Relaxed structures: P63/mmc Zr2InN(0001) on P-421m BaS3(001)

15 cells of Zr2InN(0001) on 3 of BaS3(001), with [11-20] along [110]; the film is strained by +2.4% and −1.4% in the plane and −0.4% along its normal. The learned potential PET-MAD placed the film on the substrate, for up to three pairs of terminations. DFT then relaxed up to 6 Å on each side of the interface, with the rest of the substrate held and the rest of the film rigid, and the same atoms of each slab alone.

The interface (30 Ba, 30 In, 30 N, 90 S and 60 Zr atoms), relaxed in r2SCAN+rVV10:
240
Lattice="6.8689 6.8689 0 -13.7377 6.8689 0 0 0 48" pbc="T T F"
S -1.218 2.229 6.604
S -5.669 4.654 6.617
S 1.2 4.654 6.617
S -8.087 9.098 6.604
S -1.218 9.098 6.604
S -5.669 11.523 6.617
S -0.012 3.438 7.781
S -6.881 10.306 7.781
S -0.012 10.306 7.781
Ba -0.005 0.014 8.472
Ba -3.437 3.442 8.47
Ba 3.431 3.442 8.47
Ba -6.874 6.883 8.472
Ba -0.005 6.883 8.472
Ba -3.437 10.311 8.47
S -10.3 6.87 9.341
S -3.431 6.87 9.341
S 3.437 6.87 9.341
S -9.063 5.627 10.44
S -2.194 5.627 10.44
S 4.675 5.627 10.44
S -11.541 8.108 10.443
S -4.672 8.108 10.443
S 2.197 8.108 10.443
S -1.246 2.189 10.706
S -5.633 4.675 10.702
S 1.236 4.675 10.702
S -8.115 9.058 10.706
S -1.246 9.058 10.706
S -5.633 11.544 10.702
S -0.002 3.432 11.82
S -6.871 10.301 11.82
S -0.002 10.301 11.82
Ba 0 0 12.681
Ba -3.434 3.434 12.681
Ba 3.434 3.434 12.681
Ba -6.869 6.869 12.681
Ba 0 6.869 12.681
Ba -3.434 10.303 12.681
S -10.303 6.869 13.544
S -3.434 6.869 13.544
S 3.434 6.869 13.544
S -9.072 5.638 14.667
S -2.204 5.638 14.667
S 4.665 5.638 14.667
S -11.534 8.1 14.667
S -4.665 8.1 14.667
S 2.204 8.1 14.667
S -1.231 2.204 14.858
S -5.638 4.665 14.858
S 1.231 4.665 14.858
S -8.1 9.072 14.858
S -1.231 9.073 14.858
S -5.638 11.534 14.858
S -6.869 3.434 15.981
S 0 3.434 15.981
S -6.869 10.303 15.981
Ba 0 0 16.845
Ba -3.434 3.434 16.845
Ba 3.434 3.434 16.845
Ba -6.869 6.869 16.845
Ba 0 6.869 16.845
Ba -3.434 10.303 16.845
S -10.303 6.869 17.708
S -3.434 6.869 17.708
S 3.434 6.869 17.708
S -9.072 5.638 18.831
S -2.204 5.638 18.831
S 4.665 5.638 18.831
S -11.534 8.1 18.831
S -4.665 8.1 18.831
S 2.204 8.1 18.831
S -1.231 2.204 19.022
S -5.638 4.665 19.022
S 1.231 4.665 19.022
S -8.1 9.072 19.022
S -1.231 9.073 19.022
S -5.638 11.534 19.022
S -6.869 3.434 20.145
S 0 3.434 20.145
S -6.869 10.303 20.145
Ba 0 0 21.008
Ba -3.434 3.434 21.008
Ba 3.434 3.434 21.008
Ba -6.869 6.869 21.008
Ba 0 6.869 21.008
Ba -3.434 10.303 21.008
S -3.413 6.799 21.843
S -10.29 6.851 21.885
S 3.462 6.88 21.908
S -2.172 5.636 23.03
S 4.721 5.679 23.044
S -4.72 7.976 22.954
S -11.493 8.121 23.001
S 2.254 8.139 23.035
S -9.101 5.608 23.05
S -1.256 9.018 23.091
S -1.179 2.19 23.221
S 1.291 4.691 23.226
S -8.108 8.996 23.184
S -5.643 11.559 23.155
S -5.679 4.67 23.288
S -6.855 10.267 24.248
S 0.043 3.443 24.334
S -0.088 10.246 24.294
Ba -3.541 10.02 24.948
Ba 3.554 3.586 25.197
Ba -13.537 6.998 25.248
Ba 0.168 7.002 25.24
Ba -3.315 3.574 25.284
Ba -7.028 6.771 25.347
S 2.355 5.789 27.149
S -1.961 1.465 27.162
S -1.238 5.077 27.221
S -4.548 5.969 27.182
S -10.907 8.052 27.175
S -5.477 9.215 27.23
S 1.392 9.204 27.186
S -8.08 11.853 27.197
S -2.952 11.685 27.272
Zr -2.619 6.478 28.932
Zr 2.865 7.819 28.864
Zr -1.667 3.237 29.009
Zr -4.973 4.164 29.003
Zr 3.787 4.657 29.006
Zr 0.587 5.511 29.009
Zr -11.315 6.061 29.002
Zr 6.052 6.91 29.002
Zr -5.857 7.376 28.987
Zr -0.338 8.783 29.032
Zr -3.505 9.698 28.96
Zr -6.766 10.615 28.977
Zr 1.521 2.318 29.061
Zr -8.118 5.139 29.09
Zr -9.025 8.29 29.054
N -3.091 4.649 30.182
N -9.501 6.481 30.24
N -0.776 6.925 30.214
N -4.016 7.849 30.169
N -7.18 8.789 30.243
N -4.905 11.036 30.199
N -2.186 1.409 30.28
N 0.107 3.732 30.27
N -6.246 5.539 30.275
N 2.433 6.028 30.279
N -12.709 7.415 30.276
N 1.482 9.196 30.298
N -10.42 9.675 30.263
N -1.691 10.138 30.253
N -8.135 11.977 30.331
Zr -3.542 2.809 31.441
Zr -1.259 5.104 31.45
Zr -2.187 8.294 31.449
Zr -5.358 9.219 31.448
Zr -0.335 1.897 31.491
Zr -6.754 3.731 31.504
Zr 1.949 4.17 31.481
Zr -4.438 6.026 31.455
Zr 4.235 6.477 31.474
Zr -7.636 6.936 31.492
Zr 1.037 7.38 31.462
Zr -10.859 7.841 31.501
Zr -8.565 10.123 31.485
Zr -3.082 11.5 31.479
Zr -6.265 12.426 31.468
In 1.528 2.326 33.93
In -1.677 3.242 33.93
In -4.882 4.158 33.93
In 3.818 4.616 33.93
In -8.088 5.074 33.93
In 0.613 5.532 33.93
In -11.293 5.99 33.93
In -2.593 6.448 33.93
In 6.108 6.905 33.93
In -5.798 7.363 33.93
In 2.902 7.821 33.93
In -9.004 8.279 33.93
In -0.303 8.737 33.93
In -3.509 9.653 33.93
In -6.714 10.569 33.93
Zr -0.326 1.89 36.391
Zr -3.532 2.806 36.391
Zr -6.737 3.722 36.391
Zr 1.964 4.18 36.391
Zr -1.242 5.096 36.391
Zr -4.447 6.011 36.391
Zr 4.253 6.47 36.391
Zr -7.653 6.927 36.391
Zr 1.048 7.385 36.391
Zr -10.858 7.843 36.391
Zr -2.158 8.301 36.391
Zr -5.363 9.217 36.391
Zr -8.569 10.133 36.391
Zr -3.074 11.507 36.391
Zr -6.279 12.422 36.391
N -2.156 1.431 37.651
N 0.134 3.72 37.651
N -3.072 4.636 37.651
N -6.277 5.552 37.651
N 2.423 6.01 37.651
N -9.483 6.468 37.651
N -0.782 6.926 37.651
N -12.688 7.384 37.651
N -3.988 7.842 37.651
N -7.193 8.758 37.651
N 1.507 9.216 37.651
N -10.399 9.673 37.651
N -1.698 10.131 37.651
N -4.904 11.047 37.651
N -8.109 11.963 37.651
Zr 1.505 2.347 38.867
Zr -1.701 3.263 38.867
Zr -4.906 4.178 38.867
Zr 3.794 4.636 38.867
Zr -8.111 5.094 38.867
Zr 0.589 5.552 38.867
Zr -11.317 6.01 38.867
Zr -2.616 6.468 38.867
Zr 6.084 6.926 38.867
Zr -5.822 7.384 38.867
Zr 2.879 7.842 38.867
Zr -9.027 8.3 38.867
Zr -0.327 8.758 38.867
Zr -3.532 9.674 38.867
Zr -6.738 10.589 38.867
In -0.331 1.895 41.355
In -3.537 2.81 41.355
In -6.742 3.726 41.355
In 1.958 4.184 41.355
In -1.247 5.1 41.355
In -4.452 6.016 41.355
In 4.248 6.474 41.355
In -7.658 6.932 41.355
In 1.043 7.39 41.355
In -10.863 7.848 41.355
In -2.163 8.306 41.355
In -5.368 9.221 41.355
In -8.574 10.137 41.355
In -3.079 11.511 41.355
In -6.284 12.427 41.355

The strained slab of P63/mmc Zr2InN(0001) alone (30 In, 30 N and 60 Zr atoms), relaxed in r2SCAN+rVV10:
120
Lattice="6.8689 6.8689 0 -13.7377 6.8689 0 0 0 25.6" pbc="T T F"
Zr 1.513 2.328 6.639
Zr -1.692 3.244 6.639
Zr -4.898 4.16 6.639
Zr 3.803 4.618 6.639
Zr -8.103 5.076 6.639
Zr 0.597 5.534 6.639
Zr -11.309 5.992 6.639
Zr -2.608 6.45 6.639
Zr 6.092 6.907 6.639
Zr -5.814 7.365 6.639
Zr 2.887 7.823 6.639
Zr -9.019 8.281 6.639
Zr -0.319 8.739 6.639
Zr -3.524 9.655 6.639
Zr -6.73 10.571 6.639
N -2.157 1.421 7.877
N 0.133 3.71 7.877
N -3.073 4.626 7.877
N -6.278 5.542 7.877
N 2.422 6 7.877
N -9.484 6.458 7.877
N -0.783 6.916 7.877
N -12.689 7.373 7.877
N -3.989 7.831 7.877
N -7.194 8.747 7.877
N 1.506 9.205 7.877
N -10.4 9.663 7.877
N -1.699 10.121 7.877
N -4.905 11.037 7.877
N -8.11 11.953 7.877
Zr -0.324 1.878 9.092
Zr -3.529 2.794 9.092
Zr -6.735 3.71 9.092
Zr 1.966 4.168 9.092
Zr -1.24 5.084 9.092
Zr -4.445 5.999 9.092
Zr 4.255 6.457 9.092
Zr -7.651 6.915 9.092
Zr 1.05 7.373 9.092
Zr -10.856 7.831 9.092
Zr -2.156 8.289 9.092
Zr -5.361 9.205 9.092
Zr -8.567 10.121 9.092
Zr -3.071 11.494 9.092
Zr -6.277 12.41 9.092
In 1.53 2.317 11.557
In -1.676 3.233 11.557
In -4.881 4.149 11.557
In 3.819 4.607 11.557
In -8.087 5.064 11.557
In 0.614 5.522 11.557
In -11.292 5.98 11.557
In -2.592 6.438 11.557
In 6.109 6.896 11.557
In -5.797 7.354 11.557
In 2.903 7.812 11.557
In -9.003 8.27 11.557
In -0.302 8.728 11.557
In -3.507 9.644 11.557
In -6.713 10.56 11.557
Zr -0.325 1.881 14.017
Zr -3.53 2.797 14.017
Zr -6.736 3.713 14.017
Zr 1.965 4.171 14.017
Zr -1.241 5.087 14.017
Zr -4.446 6.002 14.017
Zr 4.254 6.46 14.017
Zr -7.652 6.918 14.017
Zr 1.049 7.376 14.017
Zr -10.857 7.834 14.017
Zr -2.157 8.292 14.017
Zr -5.362 9.208 14.017
Zr -8.567 10.124 14.017
Zr -3.072 11.497 14.017
Zr -6.278 12.413 14.017
N -2.155 1.422 15.278
N 0.135 3.711 15.278
N -3.071 4.627 15.278
N -6.276 5.543 15.278
N 2.424 6.001 15.278
N -9.482 6.459 15.278
N -0.781 6.917 15.278
N -12.687 7.375 15.278
N -3.987 7.832 15.278
N -7.192 8.748 15.278
N 1.509 9.206 15.278
N -10.397 9.664 15.278
N -1.697 10.122 15.278
N -4.902 11.038 15.278
N -8.108 11.954 15.278
Zr 1.506 2.338 16.494
Zr -1.699 3.253 16.494
Zr -4.905 4.169 16.494
Zr 3.796 4.627 16.494
Zr -8.11 5.085 16.494
Zr 0.59 5.543 16.494
Zr -11.316 6.001 16.494
Zr -2.615 6.459 16.494
Zr 6.085 6.917 16.494
Zr -5.821 7.375 16.494
Zr 2.88 7.833 16.494
Zr -9.026 8.291 16.494
Zr -0.326 8.748 16.494
Zr -3.531 9.664 16.494
Zr -6.736 10.58 16.494
In -0.33 1.885 18.982
In -3.535 2.801 18.982
In -6.741 3.717 18.982
In 1.96 4.175 18.982
In -1.246 5.091 18.982
In -4.451 6.007 18.982
In 4.249 6.465 18.982
In -7.657 6.923 18.982
In 1.044 7.38 18.982
In -10.862 7.838 18.982
In -2.162 8.296 18.982
In -5.367 9.212 18.982
In -8.572 10.128 18.982
In -3.077 11.502 18.982
In -6.283 12.418 18.982
